Relaxed structures from a DFT study of the reaction H* + H* → H2(g) (recombinative desorption) at neighbouring atoms of two dimers in one row (Ge-H and Ge-H) on H-covered Ge(001)-2×1, with one As atom as the first atom's partner in its dimer

They can include metastable forms and reference structures, such as a clean host or a free molecule. Learned potentials proposed many of the starting structures, and made any amorphous part.

A slab (AsGe111H47), relaxed in r2SCAN+rVV10 with the first 64 atoms held:
159
Lattice="16.001 0 0 0 16.001 0 0 0 22.5" pbc="T T F"
H 2 0.829 6
H 6 0.829 6
H 10.001 0.829 6
H 14.001 0.829 6
H 2 3.171 6
H 6 3.171 6
H 10.001 3.171 6
H 14.001 3.171 6
H 2 4.829 6
H 6 4.829 6
H 10.001 4.829 6
H 14.001 4.829 6
H 2 7.171 6
H 6 7.171 6
H 10.001 7.171 6
H 14.001 7.171 6
H 2 8.83 6
H 6 8.83 6
H 10.001 8.83 6
H 14.001 8.83 6
H 2 11.172 6
H 6 11.172 6
H 10.001 11.172 6
H 14.001 11.172 6
H 2 12.83 6
H 6 12.83 6
H 10.001 12.83 6
H 14.001 12.83 6
H 2 15.172 6
H 6 15.172 6
H 10.001 15.172 6
H 14.001 15.172 6
Ge 2 2 7
Ge 6 2 7
Ge 10.001 2 7
Ge 14.001 2 7
Ge 2 6 7
Ge 6 6 7
Ge 10.001 6 7
Ge 14.001 6 7
Ge 2 10.001 7
Ge 6 10.001 7
Ge 10.001 10.001 7
Ge 14.001 10.001 7
Ge 2 14.001 7
Ge 6 14.001 7
Ge 10.001 14.001 7
Ge 14.001 14.001 7
Ge 0 2 8.414
Ge 4 2 8.414
Ge 8.001 2 8.414
Ge 12.001 2 8.414
Ge 0 6 8.414
Ge 4 6 8.414
Ge 8.001 6 8.414
Ge 12.001 6 8.414
Ge 0 10.001 8.414
Ge 4 10.001 8.414
Ge 8.001 10.001 8.414
Ge 12.001 10.001 8.414
Ge 0 14.001 8.414
Ge 4 14.001 8.414
Ge 8.001 14.001 8.414
Ge 12.001 14.001 8.414
Ge 4.034 0 9.823
Ge 7.972 0 9.825
Ge 12.033 0 9.823
Ge 15.97 0 9.823
Ge 4.032 4.001 9.824
Ge 7.968 4 9.822
Ge 12.035 4 9.821
Ge 15.967 4.003 9.826
Ge 4.03 8 9.822
Ge 7.962 8.001 9.814
Ge 12.034 8 9.819
Ge 15.973 8.001 9.819
Ge 4.033 12 9.824
Ge 7.968 12.002 9.822
Ge 12.035 12.001 9.821
Ge 15.967 11.999 9.826
Ge 2.002 0 11.149
Ge 10.003 3.992 11.143
Ge 9.993 8 11.129
Ge 10.003 12.008 11.143
Ge 10.004 0 11.153
Ge 2 4.001 11.15
Ge 1.999 8.001 11.15
Ge 2 12 11.15
Ge 6.003 0 11.323
Ge 14.001 0 11.321
Ge 6.003 4.002 11.325
Ge 13.995 4.007 11.33
Ge 5.999 8 11.318
Ge 14.007 8 11.313
Ge 6.003 11.999 11.325
Ge 13.996 11.994 11.33
Ge 2.002 2 12.512
Ge 10.005 2 12.516
Ge 1.999 6.001 12.514
Ge 9.987 6.003 12.486
Ge 1.999 10 12.514
Ge 9.987 9.998 12.486
Ge 2.002 14.001 12.512
Ge 10.005 14 12.516
Ge 6.005 2.001 12.786
Ge 14.001 2.001 12.784
Ge 6.004 6.007 12.786
Ge 13.994 6.017 12.791
Ge 6.004 9.994 12.786
Ge 13.994 9.984 12.791
Ge 6.005 14.001 12.786
Ge 14.001 14 12.784
Ge 0.119 2 14.071
Ge 3.884 2 14.072
Ge 8.124 2.002 14.076
Ge 11.887 2.016 14.078
Ge 0.117 6.004 14.076
Ge 3.883 6.002 14.074
Ge 8.134 6.001 14.067
Ge 11.848 6.072 14.051
Ge 11.848 9.928 14.051
Ge 0.117 9.998 14.076
Ge 3.883 9.999 14.074
Ge 8.134 10 14.067
Ge 0.119 14.001 14.071
Ge 3.884 14.001 14.072
Ge 8.124 14 14.076
Ge 11.887 13.985 14.078
Ge 0.753 0 15.332
Ge 3.249 0 15.333
Ge 8.759 0 15.334
Ge 11.255 0 15.335
Ge 0.752 4.001 15.332
Ge 3.248 4.001 15.333
Ge 8.766 4.005 15.331
Ge 11.261 4.043 15.321
Ge 0.755 8.001 15.339
Ge 3.249 8 15.337
Ge 8.853 8.001 15.296
Ge 0.752 12.001 15.333
Ge 3.248 12 15.333
Ge 8.766 11.997 15.33
Ge 11.261 11.958 15.322
As 11.363 8.001 15.538
H 0.217 -0.001 16.774
H 3.784 0.001 16.775
H 8.225 -0.001 16.777
H 11.786 0 16.779
H 0.217 3.998 16.775
H 3.782 4.001 16.775
H 8.226 4.014 16.771
H 11.794 4.044 16.765
H 0.219 8 16.781
H 3.788 8.001 16.778
H 8.356 8 16.754
H 0.218 12.002 16.775
H 3.782 12.001 16.775
H 8.226 11.985 16.77
H 11.794 11.959 16.765

A slab (AsGe111H45), relaxed in r2SCAN+rVV10 with the first 64 atoms held:
157
Lattice="16.001 0 0 0 16.001 0 0 0 22.5" pbc="T T F"
H 2 0.829 6
H 6 0.829 6
H 10.001 0.829 6
H 14.001 0.829 6
H 2 3.171 6
H 6 3.171 6
H 10.001 3.171 6
H 14.001 3.171 6
H 2 4.829 6
H 6 4.829 6
H 10.001 4.829 6
H 14.001 4.829 6
H 2 7.171 6
H 6 7.171 6
H 10.001 7.171 6
H 14.001 7.171 6
H 2 8.83 6
H 6 8.83 6
H 10.001 8.83 6
H 14.001 8.83 6
H 2 11.172 6
H 6 11.172 6
H 10.001 11.172 6
H 14.001 11.172 6
H 2 12.83 6
H 6 12.83 6
H 10.001 12.83 6
H 14.001 12.83 6
H 2 15.172 6
H 6 15.172 6
H 10.001 15.172 6
H 14.001 15.172 6
Ge 2 2 7
Ge 6 2 7
Ge 10.001 2 7
Ge 14.001 2 7
Ge 2 6 7
Ge 6 6 7
Ge 10.001 6 7
Ge 14.001 6 7
Ge 2 10.001 7
Ge 6 10.001 7
Ge 10.001 10.001 7
Ge 14.001 10.001 7
Ge 2 14.001 7
Ge 6 14.001 7
Ge 10.001 14.001 7
Ge 14.001 14.001 7
Ge 0 2 8.414
Ge 4 2 8.414
Ge 8.001 2 8.414
Ge 12.001 2 8.414
Ge 0 6 8.414
Ge 4 6 8.414
Ge 8.001 6 8.414
Ge 12.001 6 8.414
Ge 0 10.001 8.414
Ge 4 10.001 8.414
Ge 8.001 10.001 8.414
Ge 12.001 10.001 8.414
Ge 0 14.001 8.414
Ge 4 14.001 8.414
Ge 8.001 14.001 8.414
Ge 12.001 14.001 8.414
Ge 4.04 -0.001 9.827
Ge 7.974 0 9.828
Ge 12.03 -0.001 9.827
Ge 15.971 0 9.823
Ge 4.027 4 9.819
Ge 7.961 3.999 9.816
Ge 12.04 4 9.818
Ge 15.968 4.002 9.824
Ge 4.033 8.003 9.823
Ge 7.965 8.002 9.816
Ge 12.045 8.002 9.818
Ge 15.977 8.002 9.818
Ge 4.029 12.002 9.823
Ge 7.955 12.001 9.823
Ge 12.024 11.995 9.831
Ge 15.962 11.999 9.827
Ge 9.999 3.966 11.126
Ge 10.003 8.006 11.127
Ge 1.997 12.005 11.147
Ge 2.004 15.999 11.147
Ge 1.999 3.999 11.151
Ge 2.003 8.004 11.152
Ge 9.98 12.013 11.154
Ge 10.002 15.981 11.162
Ge 5.995 3.991 11.314
Ge 14 4.001 11.329
Ge 6.006 8.017 11.321
Ge 14.014 8.009 11.317
Ge 5.992 12.019 11.327
Ge 13.994 12.001 11.335
Ge 6.01 15.991 11.331
Ge 14.002 15.995 11.32
Ge 2.004 1.998 12.511
Ge 10.006 1.989 12.515
Ge 2.002 6.002 12.51
Ge 10.015 5.989 12.455
Ge 2.004 10.006 12.512
Ge 10.013 9.989 12.52
Ge 2.005 14.002 12.514
Ge 9.989 13.991 12.545
Ge 6.006 2 12.784
Ge 14.004 1.996 12.782
Ge 5.98 6.005 12.757
Ge 14.017 6.018 12.782
Ge 6.011 10.013 12.79
Ge 14.006 9.992 12.799
Ge 6.044 14.003 12.816
Ge 13.988 14.001 12.795
Ge 8.112 5.956 14.027
Ge 11.871 6.049 14.035
Ge 0.122 1.998 14.07
Ge 3.886 1.997 14.071
Ge 8.125 1.993 14.075
Ge 11.89 1.997 14.073
Ge 0.128 6.005 14.079
Ge 3.881 6.001 14.075
Ge 0.127 10.005 14.078
Ge 3.887 10.011 14.071
Ge 11.876 10.013 14.089
Ge 8.103 10.27 14.132
Ge 8.147 13.895 14.145
Ge 0.118 14.001 14.068
Ge 3.897 14.002 14.064
Ge 11.877 13.958 14.093
Ge 8.951 8.102 14.841
Ge 0.755 3.998 15.332
Ge 3.251 3.997 15.331
Ge 8.794 3.994 15.331
Ge 11.284 4.032 15.317
Ge 0.765 8.006 15.337
Ge 3.26 8.008 15.331
Ge 0.758 12.008 15.336
Ge 3.253 12.011 15.334
Ge 0.757 15.998 15.331
Ge 3.252 15.996 15.33
Ge 8.742 15.975 15.318
Ge 11.242 15.988 15.329
Ge 11.165 11.987 15.396
As 11.337 8.007 15.476
Ge 8.622 12.057 15.813
H 11.924 11.974 16.741
H 0.22 0.001 16.773
H 3.787 0.002 16.772
H 8.237 0.028 16.772
H 11.781 0.01 16.771
H 0.221 4 16.775
H 3.787 4.003 16.773
H 8.231 4.056 16.76
H 11.807 4.05 16.764
H 0.233 8.001 16.78
H 3.799 8.003 16.772
H 0.221 12.004 16.777
H 3.791 12.004 16.774
